Relaxed surfaces of V3Nb4Mn11 (P-3m1)

Miller indices refer to the conventional cell with roughly a = 5.0 Å, c = 11.6 Å. A slab's termination, or an adsorbate's site, needn't be the most stable one. Unless it was free, the lattice is the bulk crystal's, which may come from another functional.

A (11-21) slab (55 Mn, 20 Nb and 15 V atoms, net moment 109.2 μB), relaxed in r2SCAN with the first 32 atoms held:
90
Lattice="8.6792 0 0 4.3396 11.8828 0 0 0 26.7142" pbc="T T F"
Nb 11.572 10.855 11.184
Mn 2.887 0.283 11.467
Mn 7.233 1.735 11.78
V 1.447 2.188 11.877
Mn 3.613 8.167 11.88
Mn 7.953 8.165 11.89
Nb 4.34 2.648 11.977
Mn 8.679 4.092 12.288
Nb 4.34 5.537 12.6
Mn 0.726 0.02 12.686
Mn 5.066 0.018 12.696
V 7.233 5.997 12.699
Mn 10.126 6.45 12.797
Mn 5.792 7.902 13.11
Nb 10.126 9.213 13.393
Mn 2.17 3.828 13.513
Mn 6.509 3.828 13.513
V 4.34 9.77 13.513
Nb 7.233 10.327 13.633
Mn 11.566 11.637 13.916
Mn 2.893 1.206 14.229
V 5.786 1.66 14.327
Mn 3.613 7.637 14.34
Mn 7.953 7.639 14.33
Nb 8.679 2.12 14.426
Mn 4.34 3.564 14.737
Nb 8.679 5.009 15.049
V 2.893 5.469 15.148
Mn 5.066 11.372 15.145
Mn 9.405 11.374 15.135
Mn 5.786 5.922 15.246
Mn 10.132 7.374 15.559
Mn 8.743 5.013 7.312
V 7.581 7.244 7.51
Mn 4.64 1.053 7.579
Mn 1.112 1.48 7.644
Nb 4.375 6.646 7.946
Mn 10.219 7.377 8.169
Mn 5.821 8.928 8.169
Mn 2.316 4.641 8.443
V 4.258 10.83 8.383
Mn 6.496 5.192 8.539
Nb 10.034 10.218 8.612
Mn 7.216 0.864 8.814
Nb 7.187 11.364 8.868
V 5.689 2.794 9.255
Mn 3.596 8.712 9.379
Mn 7.989 8.654 9.38
Mn 2.939 2.197 9.583
Nb 8.727 3.169 9.567
Mn 4.372 4.701 9.901
Mn 0.712 0.534 10.142
Mn 5.086 0.567 10.169
Nb 8.685 6.101 10.181
V 2.872 6.525 10.32
Mn 5.776 7.017 10.419
Mn 10.133 8.437 10.686
Mn 6.548 4.334 10.999
Nb 5.776 9.737 10.954
Mn 2.149 4.373 11.052
V 8.667 10.29 11.105
Nb 5.787 8.688 15.843
V 8.69 9.242 15.908
Mn 2.171 3.278 15.98
Mn 6.523 3.325 16.012
Nb 11.567 9.816 16.073
Mn 7.21 11.09 16.32
Mn 7.215 0.677 16.686
V 1.48 1.132 16.734
Nb 4.335 1.557 16.807
Mn 7.951 7.083 16.849
Mn 3.644 7.144 16.868
Mn 8.681 2.967 17.287
Nb 4.33 4.537 17.36
Mn 10.123 5.423 17.494
Mn 5.023 10.824 17.622
V 7.321 4.911 17.732
Mn 9.356 10.862 17.652
Nb 10.17 8.164 18.144
Mn 5.808 6.806 18.204
Nb 7.316 9.253 18.376
Mn 6.29 2.702 18.529
Mn 2.409 2.883 18.609
V 4.414 8.718 18.646
Mn 2.718 0.109 18.844
Mn 11.503 10.637 18.916
Nb 8.543 1.094 19.061
V 5.403 0.527 19.328
Mn 3.265 6.274 19.37
Mn 8.393 6.564 19.448

A (10-13) slab (44 Mn, 16 Nb and 12 V atoms, net moment 91.1 μB), relaxed in r2SCAN with the first 29 atoms held:
72
Lattice="5.011 0 0 2.5055 17.4475 0 0 0 25.9205" pbc="T T F"
V 5.011 0.411 10.808
Mn 3.763 9.157 10.838
Mn 6.259 9.157 10.838
Mn 2.505 6.552 11.172
Mn 5.011 14.398 11.284
Nb 5.011 4.85 11.438
Mn 1.253 2.248 11.78
Mn 3.758 2.248 11.78
V 2.505 10.971 11.78
Nb 5.011 17.092 12.122
Mn 5.011 7.545 12.276
Mn 2.505 15.391 12.388
Mn 3.763 12.785 12.722
Mn 6.259 12.785 12.722
V 2.505 4.084 12.752
Mn 5.011 0.628 13.225
Nb 5.011 10.271 13.168
Nb 2.505 8.433 13.281
Mn 1.258 5.919 13.727
Mn 3.753 5.919 13.727
V 5.011 14.62 13.697
Mn 5.011 3.314 14.061
Mn 2.505 11.16 14.173
Nb 2.505 1.612 14.327
V 5.011 7.733 14.669
Mn 3.758 16.457 14.669
Mn 6.264 16.457 14.669
Nb 2.505 13.854 15.011
Mn 2.505 4.307 15.166
Mn 5.011 7.356 7.283
Nb 5.011 16.831 7.607
Nb 2.505 15.098 7.685
Mn 3.738 12.492 7.846
Mn 6.284 12.492 7.846
V 2.505 2.868 8.051
Mn 5.011 0.462 8.2
Mn 5.011 9.783 8.469
Nb 2.505 8.153 8.631
Mn 1.275 5.441 8.793
Mn 3.736 5.441 8.793
V 5.011 14.303 8.815
Mn 2.505 10.804 9.324
Nb 5.011 2.859 9.433
Mn 2.505 1.087 9.662
Mn 3.749 16.061 9.833
Mn 6.273 16.061 9.833
V 5.011 7.302 9.853
Mn 2.505 3.77 10.23
Nb 2.505 13.542 10.269
Nb 5.011 11.712 10.373
Mn 5.011 12.158 15.275
Mn 3.762 9.592 15.599
Mn 6.26 9.592 15.599
V 5.011 0.792 15.705
Nb 2.505 7.051 16.066
Nb 5.011 5.199 16.187
Mn 5.011 14.878 16.211
Mn 1.24 2.639 16.606
Mn 3.771 2.639 16.606
V 2.505 11.381 16.601
Mn 2.505 0.075 16.822
Mn 5.011 7.986 17.102
Nb 2.505 15.734 17.051
V 2.505 4.394 17.699
Nb 5.011 10.558 17.742
Mn 3.772 13.182 17.65
Mn 6.25 13.182 17.65
Mn 2.505 9.039 17.946
Mn 5.011 0.672 18.297
V 5.011 15.535 18.432
Mn 1.266 6.355 18.513
Mn 3.745 6.355 18.513

A (01-13) slab (44 Mn, 16 Nb and 12 V atoms, net moment 88.2 μB), relaxed in r2SCAN with the first 29 atoms held:
72
Lattice="5.011 0 0 -2.5055 17.4475 0 0 0 25.9205" pbc="T T F"
Mn 0 13.581 10.77
Mn 2.505 17.346 10.896
Mn 1.248 2.508 11.235
Mn 3.763 2.508 11.235
V 0 11.204 11.261
Nb 2.505 5.018 11.677
Mn 0 8.832 11.756
Nb 2.505 12.597 11.872
V 0 6.476 12.214
Mn -1.253 15.2 12.214
Mn 1.253 15.2 12.214
Nb 2.505 0.355 12.556
Mn 0 4.12 12.673
Nb 2.505 7.935 12.752
V 0 1.748 13.168
Mn -1.248 10.444 13.194
Mn 1.248 10.444 13.194
Mn 0 13.054 13.533
Mn 2.505 16.819 13.659
Mn 2.505 3.136 13.785
Mn 1.258 5.746 14.124
Mn 3.753 5.746 14.124
V 2.505 14.442 14.15
Nb 0 8.256 14.566
Mn 2.505 12.07 14.645
Nb 0 15.835 14.762
Mn 1.253 0.991 15.104
Mn 3.758 0.991 15.104
V 2.505 9.714 15.104
Mn 1.225 3.88 7.3
Mn 3.786 3.88 7.3
V 2.505 12.991 7.463
Mn 2.505 10.221 7.752
Mn 0 6.638 7.905
V 2.505 7.802 8.223
Mn 0 14.085 8.197
Mn -1.29 16.608 8.24
Mn 1.29 16.608 8.24
Nb 0 1.708 8.857
Mn 2.505 5.536 8.868
Nb 0 9.382 9.045
V 2.505 3.17 9.268
Mn -1.27 11.968 9.267
Mn 1.27 11.968 9.267
Nb 2.505 14.567 9.709
Mn 2.505 0.844 9.767
Nb 0 4.705 9.854
Mn 1.264 7.252 10.261
Mn 3.747 7.252 10.261
V 0 15.954 10.262
Mn 2.505 9.818 10.641
Nb 0 3.608 15.407
Mn 2.505 7.338 15.597
Nb 0 11.17 15.677
V 2.505 4.976 15.998
Mn -1.252 13.684 16.134
Mn 1.252 13.684 16.134
Mn 2.505 16.273 16.318
Mn 2.505 2.613 16.599
Mn 0 6.385 16.582
V 2.505 0.288 17.14
Mn -1.218 8.993 17.055
Mn 1.218 8.993 17.055
Nb 0 1.657 17.445
Nb 2.505 11.481 17.41
Mn 0 15.423 17.604
Mn 1.222 4.371 18.054
Mn 3.788 4.371 18.054
Nb 2.505 6.961 18.086
V 0 13.044 18.093
Nb 2.505 14.56 18.268
Mn 0 10.661 18.561
